Relaxed crystal structures

Mn3Pt2CuSb3 (Imm2), relaxed in r2SCAN:
{"group": "Imm2", "cell": {"a": 4.362, "b": 13.103, "c": 6.177}, "sites": [["Mn", "2a", 0, 0, 0], ["Mn", "4d", 0, 0.3337, 0.0037], ["Sb", "2a", 0, 0, 0.5121], ["Sb", "4d", 0, 0.3362, 0.4971], ["Cu", "2b", 0, 0.5, 0.2528], ["Pt", "4d", 0, 0.1659, 0.2521]]}

Mn3NiPt2Sb3 (Imm2), relaxed in r2SCAN:
{"group": "Imm2", "cell": {"a": 4.299, "b": 12.923, "c": 6.159}, "sites": [["Mn", "2a", 0, 0, 0.99], ["Mn", "4d", 0, 0.3374, 0.0062], ["Sb", "2a", 0, 0, 0.518], ["Sb", "4d", 0, 0.3395, 0.4904], ["Ni", "2b", 0, 0.5, 0.2496], ["Pt", "4d", 0, 0.1657, 0.2507]]}

Mn2Pt2SbTe (P-4m2), relaxed in r2SCAN:
{"group": "P-4m2", "cell": {"a": 4.431, "c": 6.264}, "sites": [["Sb", "1a", 0, 0, 0], ["Te", "1c", 0.5, 0.5, 0.5], ["Mn", "1b", 0.5, 0.5, 0], ["Mn", "1d", 0, 0, 0.5], ["Pt", "2g", 0, 0.5, 0.2462]]}

TiMn2Pt3Sb3 (Imm2), relaxed in r2SCAN:
{"group": "Imm2", "cell": {"a": 4.403, "b": 13.249, "c": 6.199}, "sites": [["Ti", "2a", 0, 0, 0], ["Mn", "4d", 0, 0.3349, -0.0016], ["Sb", "2a", 0, 0, 0.5045], ["Sb", "4d", 0, 0.328, 0.4952], ["Pt", "2b", 0, 0.5, 0.2656], ["Pt", "4d", 0, 0.1607, 0.24]]}

ZrMn2Pt3Sb3 (Imm2), relaxed in r2SCAN:
{"group": "Imm2", "cell": {"a": 4.454, "b": 13.405, "c": 6.283}, "sites": [["Zr", "2a", 0, 0, 0], ["Mn", "4d", 0, 0.3344, 0.0003], ["Sb", "2a", 0, 0, 0.5002], ["Sb", "4d", 0, 0.3279, 0.5004], ["Pt", "2b", 0, 0.5, 0.2559], ["Pt", "4d", 0, 0.165, 0.2469]]}

TaMn2Pt3Sb3 (Imm2), relaxed in r2SCAN:
{"group": "Imm2", "cell": {"a": 4.426, "b": 13.274, "c": 6.261}, "sites": [["Ta", "2a", 0, 0, 0], ["Mn", "4d", 0, 0.3358, -0.0007], ["Sb", "2a", 0, 0, 0.509], ["Sb", "4d", 0, 0.3244, 0.4962], ["Pt", "2b", 0, 0.5, 0.275], ["Pt", "4d", 0, 0.1584, 0.2388]]}

Ti2Mn3Pt5Sb5 (Imm2), relaxed in r2SCAN:
{"group": "Imm2", "cell": {"a": 4.409, "b": 22.053, "c": 6.203}, "sites": [["Mn", "2a", 0, 0, 0], ["Mn", "4d", 0, 0.1991, -0.0051], ["Ti", "4d", 0, 0.3999, -0.0027], ["Sb", "2a", 0, 0, 0.4985], ["Sb", "4d", 0, 0.2037, 0.4931], ["Sb", "4d", 0, 0.4011, 0.501], ["Pt", "2b", 0, 0.5, 0.2351], ["Pt", "4d", 0, 0.1006, 0.2631], ["Pt", "4d", 0, 0.3041, 0.2373]]}

TiMn2Pt3Sb3 (C222), relaxed in r2SCAN:
{"group": "C222", "cell": {"a": 18.678, "b": 6.231, "c": 6.221}, "sites": [["Ti", "4e", 0.3335, 0, 0], ["Mn", "2a", 0, 0, 0], ["Mn", "2c", 0.5, 0, 0.5], ["Mn", "4f", 0.166, 0, 0.5], ["Sb", "2b", 0, 0.5, 0], ["Sb", "2d", 0, 0, 0.5], ["Sb", "4e", 0.1646, 0, 0], ["Sb", "4f", 0.3309, 0, 0.5], ["Pt", "8l", 0.0857, 0.259, 0.244], ["Pt", "4k", 0.25, 0.25, 0.7659]]}

ZrMn2Pt3Sb3 (C222), relaxed in r2SCAN:
{"group": "C222", "cell": {"a": 18.892, "b": 6.311, "c": 6.295}, "sites": [["Zr", "4e", 0.3342, 0, 0], ["Mn", "2a", 0, 0, 0], ["Mn", "2c", 0.5, 0, 0.5], ["Mn", "4f", 0.1654, 0, 0.5], ["Sb", "2b", 0, 0.5, 0], ["Sb", "2d", 0, 0, 0.5], ["Sb", "4e", 0.1635, 0, 0], ["Sb", "4f", 0.3329, 0, 0.5], ["Pt", "8l", 0.0833, 0.2527, 0.2486], ["Pt", "4k", 0.25, 0.25, 0.757]]}

TiMn2Pt3Sb3 (Cc), relaxed in r2SCAN:
{"group": "Cc", "cell": {"a": 7.63, "b": 13.203, "c": 7.619, "beta": 109.56}, "sites": [["Ti", "4a", 0, 0.918, 0], ["Mn", "4a", 0, 0.2483, 0.0008], ["Mn", "4a", 0.0019, 0.5833, 0.0017], ["Pt", "4a", 0.1171, 0.0774, 0.8666], ["Pt", "4a", 0.1385, 0.4163, 0.8811], ["Pt", "4a", 0.1208, 0.7565, 0.8802], ["Sb", "4a", 0.249, 0.2479, 0.7524], ["Sb", "4a", 0.2438, 0.5872, 0.7535], ["Sb", "4a", 0.2584, 0.9153, 0.7473]]}

TiMn2Pt3Sb3 (Amm2), relaxed in r2SCAN:
{"group": "Amm2", "cell": {"a": 3.915, "b": 12.808, "c": 6.754}, "sites": [["Ti", "2b", 0.5, 0, 0.59], ["Mn", "4e", 0.5, 0.3031, 0.7354], ["Pt", "2a", 0, 0, 0.2672], ["Pt", "4d", 0, 0.1528, 0.9377], ["Sb", "2b", 0.5, 0, -0.0053], ["Sb", "4d", 0, 0.3466, 0.0436]]}
